Relaxed point defects in Ta4Ag2O11 (R-3c)

Each is one defect in a periodic cell, named by the atoms that it adds and removes. Nearby atoms may have rearranged, and its site needn't be the most stable one. Unless it was free, the lattice is the bulk crystal's, which may come from another functional.

N in place of one O atom (Ag12NO65Ta24, charge -1), loosely relaxed in r2SCAN:
102
Lattice="-9.3189 -5.3803 0 -9.3189 5.3803 0 -3.1063 -1.7934 -12.3189" pbc="T T T"
Ta -9.301 -1.794 -12.316
Ag -12.436 0.083 -12.264
Ag -9.371 -5.404 -12.167
Ag -6.208 -0.01 -12.168
O -11.754 -5.645 -11.169
O -14.557 -3.097 -11.177
O -8.321 -3.095 -11.193
O -17.151 -1.982 -11.174
O -10.929 -1.976 -11.189
O -14.914 -0.317 -11.168
O -8.666 -0.295 -11.184
O -4.693 -1.874 -11.106
O -11.404 2.368 -11.124
O -12.423 -3.563 -9.585
O -6.196 -3.56 -9.604
O -9.312 1.807 -9.583
Ta -11.554 -5.371 -9.285
O -10.078 -4.022 -9.257
Ta -8.175 -3.411 -9.256
Ta -11.287 -1.937 -9.253
O -13.192 -1.313 -9.253
Ta -14.675 0.019 -9.252
O -10.881 0.015 -9.253
O -13.994 -5.35 -9.176
O -16.298 -4.02 -9.247
Ta -14.393 -3.405 -9.236
Ta -17.495 -1.947 -9.234
Ta -5.071 -1.928 -9.208
O -19.386 -1.317 -9.204
O -6.978 -1.322 -9.222
O -17.081 0.017 -9.248
Ta -8.461 0.019 -9.223
O -13.192 1.366 -9.238
Ta -11.29 1.979 -9.226
O -15.525 -1.776 -8.875
O -9.313 -1.783 -8.9
O -3.093 -1.767 -8.835
O -11.758 -5.043 -7.305
O -14.036 -3.351 -7.295
O -7.825 -3.389 -7.313
O -17.649 -2.295 -7.301
O -5.24 -2.267 -7.262
O -11.45 -2.249 -7.307
O -14.889 0.311 -7.314
O -8.663 0.299 -7.311
O -10.926 1.972 -7.292
Ag -18.667 -0.026 -6.271
Ag -12.426 -0.007 -6.309
Ag -6.224 -0.007 -6.312
Ta -12.41 -3.585 -6.182
Ta -6.226 -3.593 -6.158
Ta -9.323 1.82 -6.13
Ag -15.519 -1.789 -6.013
Ag -9.315 -1.772 -6.02
Ag -3.075 -1.769 -6
O -10.809 -3.767 -5.014
O -13.062 -2.093 -5.01
O -6.875 -2.119 -5.004
O -10.277 0.442 -5.041
O -16.514 0.465 -5.022
O -4.084 0.495 -5.039
O -13.934 1.571 -5.019
O -7.681 1.584 -5.033
O -9.962 3.27 -5.027
O -6.222 -0.022 -3.451
O -18.646 -0.027 -3.438
O -12.431 -0.019 -3.444
Ta -10.458 -3.772 -3.076
O -8.548 -3.168 -3.075
Ta -13.285 -1.81 -3.083
O -10.861 -1.814 -3.077
Ta -7.075 -1.812 -3.066
O -4.644 -1.806 -3.093
O -14.767 -0.471 -3.079
O -8.555 -0.492 -3.071
O -2.348 -0.448 -3.111
Ta -16.671 0.148 -3.076
Ta -10.459 0.142 -3.098
Ta -4.249 0.16 -3.103
Ta -13.561 1.617 -3.087
Ta -7.347 1.614 -3.086
O -11.664 2.22 -3.133
O -5.439 2.225 -3.105
O -7.745 3.568 -3.058
Ta -10.194 3.576 -2.993
O -9.318 1.757 -2.794
O -12.432 -3.598 -2.72
O -15.536 1.775 -2.718
O -10.823 0.184 -1.161
O -4.606 0.188 -1.168
O -13.399 1.291 -1.153
O -7.184 1.287 -1.159
O -10.292 -4.07 -1.136
O -13.078 -1.507 -1.14
O -6.845 -1.502 -1.141
O -17.037 0.17 -1.144
N -10.063 3.786 -1.06
Ag -12.258 3.589 -0.261
Ag -9.32 -1.851 -0.133
Ag -15.549 -1.794 -0.123
Ta -12.428 -0.004 -0.006
Ta -9.366 5.294 -0.046

N in place of one O atom (Ag12NO65Ta24, charge +1), loosely relaxed in r2SCAN:
102
Lattice="-9.3189 -5.3803 0 -9.3189 5.3803 0 -3.1063 -1.7934 -12.3189" pbc="T T T"
Ta -21.727 -1.789 -12.313
Ag -12.379 0.023 -12.218
Ag -9.315 -5.358 -12.135
Ag -6.179 -0.004 -12.123
O -11.783 -5.677 -11.18
O -14.575 -3.068 -11.196
O -8.375 -3.113 -11.165
O -10.943 -1.985 -11.181
O -4.727 -1.971 -11.194
O -17.154 -1.937 -11.168
O -14.913 -0.277 -11.172
O -8.694 -0.307 -11.174
O -11.457 2.274 -11.186
O -12.436 -3.58 -9.607
O -6.222 -3.572 -9.592
O -9.329 1.805 -9.607
O -14.011 -5.365 -9.264
Ta -14.412 -3.406 -9.26
Ta -11.576 -5.372 -9.24
O -16.321 -4.02 -9.241
O -10.104 -4.03 -9.223
Ta -8.2 -3.415 -9.243
Ta -11.304 -1.951 -9.238
Ta -17.516 -1.947 -9.227
Ta -5.092 -1.939 -9.249
O -19.415 -1.328 -9.239
O -13.21 -1.336 -9.247
O -6.997 -1.322 -9.245
O -17.105 0.012 -9.206
Ta -14.682 0.013 -9.233
O -10.896 0.006 -9.242
Ta -8.481 0.011 -9.235
O -13.205 1.346 -9.245
Ta -11.306 1.959 -9.236
O -15.54 -1.781 -8.864
O -9.331 -1.786 -8.872
O -3.119 -1.784 -8.895
O -11.786 -5.083 -7.305
O -14.043 -3.405 -7.311
O -7.826 -3.37 -7.29
O -17.689 -2.271 -7.288
O -11.471 -2.279 -7.296
O -5.248 -2.245 -7.303
O -14.87 0.323 -7.291
O -8.715 0.309 -7.299
O -10.939 2 -7.305
Ag -18.633 -0.012 -6.36
Ag -12.467 -0.022 -6.275
Ag -6.217 -0.018 -6.318
Ta -12.45 -3.595 -6.172
Ta -6.216 -3.563 -6.173
Ag -15.542 -1.804 -6.062
Ag -9.337 -1.793 -6.081
Ag -3.113 -1.781 -6.069
Ta -9.333 1.803 -6.15
O -10.805 -3.806 -5.009
O -13.068 -2.128 -4.99
O -6.846 -2.085 -4.987
O -16.495 0.531 -5.023
O -10.368 0.534 -4.986
O -4.06 0.472 -5.009
O -13.907 1.62 -4.997
O -7.708 1.566 -5.04
O -9.96 3.311 -5
O -18.617 -0.079 -3.425
O -12.582 -0.005 -3.36
O -6.253 -0.014 -3.431
N -16.348 -1.693 -3.153
Ta -10.436 -3.782 -3.103
O -8.553 -3.163 -3.095
O -10.941 -1.782 -3.107
Ta -7.113 -1.782 -3.067
O -4.61 -1.739 -3.079
O -15.087 -0.97 -3.076
O -8.641 -0.537 -3.052
O -2.355 -0.431 -3.082
Ta -10.458 0.162 -3.077
Ta -4.263 0.215 -3.063
Ta -16.737 0.287 -3.09
Ta -7.25 1.677 -3.12
Ta -13.522 1.764 -3.089
O -5.258 2.053 -3.05
O -11.629 2.218 -3.064
Ta -10.281 3.595 -3.079
Ta -13.179 -1.872 -3.038
O -15.486 1.759 -2.774
O -9.205 1.911 -2.815
O -12.35 -3.609 -2.623
O -10.248 -4.086 -1.168
O -6.84 -1.531 -1.158
O -10.829 0.266 -1.171
O -13.433 1.328 -1.167
O -7.167 1.271 -1.177
O -9.929 3.887 -1.18
O -13.108 -1.475 -1.117
O -4.581 0.144 -1.112
O -17.017 0.216 -1.146
Ag -15.528 -1.795 -0.088
Ag -9.332 -1.796 -0.089
Ag -3.13 -1.757 -0.088
Ta -12.457 0.047 0.001
Ta -6.222 0.009 -0.002

N in place of one O atom (Ag12NO65Ta24, charge +3, atomic moments summing to 1.6 μB), loosely relaxed in r2SCAN:
102
Lattice="-9.3189 -5.3803 0 -9.3189 5.3803 0 -3.1063 -1.7934 -12.3189" pbc="T T T"
Ta -12.104 -6.854 -12.281
Ta -15.48 -1.862 -12.308
N -14.049 2.595 -12.293
Ag -6.295 0.025 -12.216
Ag -12.489 0.187 -12.165
Ag -18.455 0.023 -12.113
O -4.8 -1.896 -11.333
O -11.536 2.333 -11.271
O -11.561 -5.488 -11.165
O -14.546 -3.145 -11.153
O -8.377 -3.142 -11.208
O -17.111 -1.98 -11.192
O -14.832 -0.322 -11.218
O -8.641 -0.348 -11.215
O -10.925 -2.032 -11.133
O -15.471 1.806 -9.725
O -9.319 1.807 -9.706
O -12.418 -3.621 -9.503
O -4.868 -0.08 -9.353
Ta -8.108 -3.37 -9.278
O -13.12 -1.202 -9.258
O -16.959 -0.012 -9.267
Ta -14.681 -0.009 -9.265
O -10.804 0.039 -9.28
Ta -8.54 -0.028 -9.323
Ta -11.262 2.033 -9.252
Ta -14.431 -3.57 -9.229
Ta -17.424 -1.994 -9.248
Ta -11.335 -1.909 -9.216
O -19.369 -1.394 -9.224
O -7.045 -1.444 -9.242
O -7.065 1.356 -9.22
O -13.206 1.451 -9.233
Ta -11.407 -5.322 -9.104
O -9.956 -4.109 -9.148
Ta -5.075 -2.024 -9.1
O -3.101 -1.7 -9.033
O -15.45 -1.841 -8.873
O -9.347 -1.813 -8.881
O -10.936 2 -7.354
O -14.027 -3.535 -7.293
O -7.774 -3.407 -7.329
O -17.649 -2.299 -7.309
O -11.478 -2.298 -7.276
O -5.215 -2.224 -7.259
O -8.676 0.249 -7.319
O -14.851 0.335 -7.338
O -11.724 -5.132 -7.239
Ag -18.597 0.02 -6.462
Ag -12.399 -0.03 -6.32
Ta -9.27 1.69 -6.259
Ag -6.175 0.044 -6.224
Ta -15.547 1.749 -6.159
Ta -12.429 -3.59 -6.102
Ag -15.511 -1.844 -6.063
Ag -9.303 -1.866 -6.042
Ag -12.469 3.537 -5.975
O -10.072 3.378 -5.166
O -6.836 -2.087 -5.062
O -16.558 0.45 -5.084
O -13.915 1.552 -5.056
O -10.782 -3.776 -4.975
O -13.123 -2.154 -4.99
O -3.967 0.414 -4.954
O -10.28 0.546 -5.017
O -7.77 1.656 -4.993
O -12.415 -0.105 -3.439
O -6.143 0.045 -3.444
Ta -10.134 3.542 -3.359
O -9.391 -5.364 -3.293
O -8.456 -3.171 -3.163
Ta -16.719 0.225 -3.179
O -11.622 2.124 -3.178
O -7.887 3.619 -3.159
Ta -10.42 -3.612 -3.066
O -4.707 -1.868 -3.113
Ta -13.399 -1.839 -3.057
Ta -6.982 -1.764 -3.131
O -10.657 -1.74 -3.057
O -14.779 -0.398 -3.134
O -8.473 -0.302 -3.096
Ta -10.454 0.235 -3.084
Ta -13.572 1.505 -3.123
Ta -7.389 1.611 -3.057
O -14.886 -3.026 -3
Ta -4.138 0.03 -3.03
O -2.339 -0.689 -2.872
O -12.405 -3.611 -2.733
O -15.531 1.782 -2.739
O -9.362 1.902 -2.526
O -13.063 -1.52 -1.159
O -6.888 -1.504 -1.177
O -16.905 0.163 -1.163
O -13.374 1.245 -1.174
O -10.177 -4.009 -1.109
O -4.608 0.132 -1.139
O -10.788 0.17 -1.138
O -7.213 1.325 -1.099
Ag -12.708 3.293 -0.296
Ag -15.485 -1.838 -0.157
Ag -9.312 -1.618 -0.203
Ta -6.286 -0.034 -0.029

N in place of one O atom (Ag12NO65Ta24, atomic moments summing to 0.8 μB), loosely relaxed in r2SCAN:
102
Lattice="-9.3189 -5.3803 0 -9.3189 5.3803 0 -3.1063 -1.7934 -12.3189" pbc="T T T"
Ta -12.39 -7.151 -12.304
Ta -15.523 -1.793 -12.311
Ta -9.309 -1.793 -12.315
Ag -18.605 0.015 -12.154
Ag -6.19 -0.018 -12.156
O -14.557 -3.107 -11.177
O -8.362 -3.113 -11.185
O -17.15 -1.971 -11.177
O -10.951 -1.962 -11.186
O -14.888 -0.318 -11.164
O -8.664 -0.311 -11.166
O -11.449 2.27 -11.181
O -11.75 -5.662 -11.149
O -4.707 -1.878 -11.138
O -12.417 -3.579 -9.587
O -6.215 -3.581 -9.617
O -9.317 1.784 -9.589
O -16.285 -4.047 -9.26
Ta -11.295 -1.938 -9.258
Ta -11.569 -5.372 -9.211
O -10.083 -4.038 -9.221
Ta -14.383 -3.414 -9.236
Ta -8.184 -3.414 -9.241
Ta -17.507 -1.957 -9.244
Ta -5.061 -1.966 -9.233
O -19.405 -1.344 -9.222
O -13.217 -1.347 -9.232
O -6.973 -1.348 -9.228
O -17.087 0.002 -9.233
Ta -14.693 0.003 -9.228
O -10.943 0.009 -9.241
Ta -8.428 0 -9.236
O -4.648 0.01 -9.179
O -13.221 1.371 -9.237
Ta -11.29 1.954 -9.226
O -15.539 -1.798 -8.866
O -9.323 -1.781 -8.895
O -12.41 3.587 -8.85
O -11.756 -5.071 -7.272
O -14.044 -3.387 -7.286
O -7.829 -3.4 -7.304
O -17.655 -2.307 -7.31
O -11.466 -2.261 -7.3
O -5.241 -2.267 -7.275
O -14.884 0.307 -7.295
O -8.654 0.285 -7.305
O -10.935 1.944 -7.294
Ag -9.312 -5.373 -6.313
Ag -12.431 0.009 -6.316
Ag -6.197 0.006 -6.31
Ta -12.426 -3.559 -6.163
Ta -6.211 -3.569 -6.157
Ta -9.302 1.788 -6.16
Ag -15.544 -1.776 -6.011
Ag -9.324 -1.8 -6.021
Ag -12.404 3.575 -6.003
O -9.953 3.281 -5.055
O -10.808 -3.751 -5.008
O -13.075 -2.096 -4.999
O -6.874 -2.095 -5.009
O -16.504 0.477 -5.023
O -10.275 0.454 -5.027
O -4.069 0.488 -5.01
O -13.926 1.594 -5.016
O -7.701 1.592 -5.012
O -18.641 -0.009 -3.445
O -12.436 -0.016 -3.426
O -6.222 -0.012 -3.441
O -11.656 2.208 -3.168
Ta -10.457 -3.753 -3.083
O -8.562 -3.128 -3.08
O -17.049 -1.801 -3.087
Ta -13.277 -1.807 -3.057
Ta -7.089 -1.798 -3.069
O -4.63 -1.801 -3.069
O -14.756 -0.454 -3.068
O -2.337 -0.462 -3.067
O -8.556 -0.443 -3.064
Ta -16.667 0.149 -3.094
Ta -10.466 0.171 -3.101
Ta -4.257 0.159 -3.089
Ta -13.572 1.613 -3.075
Ta -7.347 1.622 -3.072
O -5.435 2.226 -3.068
Ta -10.207 3.583 -3.097
O -10.872 -1.794 -3.047
O -12.425 -3.605 -2.708
O -6.227 -3.593 -2.724
O -9.326 1.8 -2.727
O -10.27 -4.109 -1.148
O -13.074 -1.504 -1.127
O -6.871 -1.489 -1.143
O -17.018 0.169 -1.142
O -10.809 0.207 -1.139
O -4.612 0.187 -1.142
O -13.38 1.317 -1.14
O -7.18 1.326 -1.131
N -10.081 3.805 -1.067
Ag -15.518 -1.805 -0.157
Ag -12.233 3.578 -0.235
Ag -9.306 -1.779 -0.148
Ag -9.359 1.971 -0.012

N in place of one O atom (Ag12NO65Ta24, charge +2, atomic moments summing to 0.7 μB), loosely relaxed in r2SCAN:
102
Lattice="-9.3189 -5.3803 0 -9.3189 5.3803 0 -3.1063 -1.7934 -12.3189" pbc="T T T"
Ta -9.31 -1.789 -12.304
Ta -3.112 -1.797 -12.306
Ta -15.585 -1.729 -12.312
Ag -12.397 0.004 -12.185
Ag -9.335 -5.361 -12.093
Ag -6.207 0.026 -12.091
O -11.732 -5.705 -11.199
O -14.608 -3.094 -11.225
O -8.38 -3.115 -11.163
O -10.943 -1.969 -11.198
O -4.72 -1.972 -11.195
O -17.168 -1.924 -11.171
O -14.915 -0.279 -11.182
O -8.682 -0.31 -11.171
O -11.471 2.246 -11.181
O -12.434 -3.587 -9.642
O -6.22 -3.571 -9.605
O -9.326 1.801 -9.594
O -13.998 -5.374 -9.276
Ta -14.408 -3.405 -9.285
Ta -11.304 -1.958 -9.251
O -13.221 -1.354 -9.277
Ta -11.574 -5.374 -9.25
O -16.313 -4.031 -9.248
O -10.106 -4.021 -9.225
Ta -8.194 -3.411 -9.234
Ta -17.515 -1.946 -9.226
Ta -5.085 -1.948 -9.24
O -19.409 -1.323 -9.229
O -6.996 -1.334 -9.231
O -17.095 0.013 -9.207
Ta -14.693 0.008 -9.23
O -10.908 0 -9.233
Ta -8.472 0.01 -9.226
O -13.212 1.346 -9.224
Ta -11.309 1.949 -9.249
O -15.54 -1.79 -8.868
O -9.332 -1.784 -8.866
O -3.112 -1.79 -8.887
O -11.788 -5.069 -7.314
O -14.054 -3.424 -7.326
O -7.831 -3.395 -7.277
O -17.675 -2.263 -7.284
O -11.497 -2.265 -7.306
O -5.255 -2.245 -7.292
O -14.865 0.32 -7.298
O -8.686 0.312 -7.284
O -10.933 1.996 -7.297
Ag -9.326 -5.385 -6.368
Ag -6.228 -0.025 -6.378
Ag -12.443 -0.01 -6.318
Ta -12.471 -3.59 -6.194
Ta -6.216 -3.571 -6.173
Ta -9.34 1.818 -6.171
Ag -9.374 -1.787 -6.068
Ag -3.117 -1.772 -6.072
Ag -15.524 -1.767 -5.981
O -10.81 -3.768 -5.016
O -13.114 -2.122 -4.991
O -6.866 -2.119 -4.976
O -16.452 0.469 -5.013
O -10.333 0.529 -4.988
O -4.036 0.476 -5.001
O -13.908 1.616 -4.995
O -7.673 1.608 -5.029
O -9.943 3.315 -5
O -6.21 -0.075 -3.47
O -18.621 -0.074 -3.446
O -12.583 -0.012 -3.37
N -16.34 -1.669 -3.224
Ta -10.466 -3.81 -3.113
O -8.564 -3.174 -3.09
O -10.94 -1.782 -3.107
Ta -7.143 -1.781 -3.061
O -4.49 -1.739 -3.082
O -8.61 -0.484 -3.062
O -2.313 -0.39 -3.086
Ta -10.484 0.186 -3.074
Ta -4.227 0.206 -3.062
Ta -16.769 0.372 -3.078
Ta -7.234 1.557 -3.128
Ta -13.506 1.777 -3.096
O -5.269 2.038 -3.072
O -11.588 2.178 -3.088
Ta -10.262 3.58 -3.079
Ta -13.146 -1.89 -3.036
O -15.164 -1 -3.049
O -15.479 1.792 -2.763
O -9.175 1.917 -2.813
O -12.346 -3.606 -2.561
O -10.201 -4.078 -1.168
O -6.841 -1.517 -1.17
O -16.993 0.103 -1.171
O -10.833 0.251 -1.169
O -13.425 1.345 -1.178
O -7.142 1.29 -1.191
O -9.942 3.881 -1.184
O -13.184 -1.439 -1.149
O -4.579 0.136 -1.119
Ag -9.356 -1.79 -0.121
Ag -3.131 -1.757 -0.094
Ag -6.244 3.568 -0.078
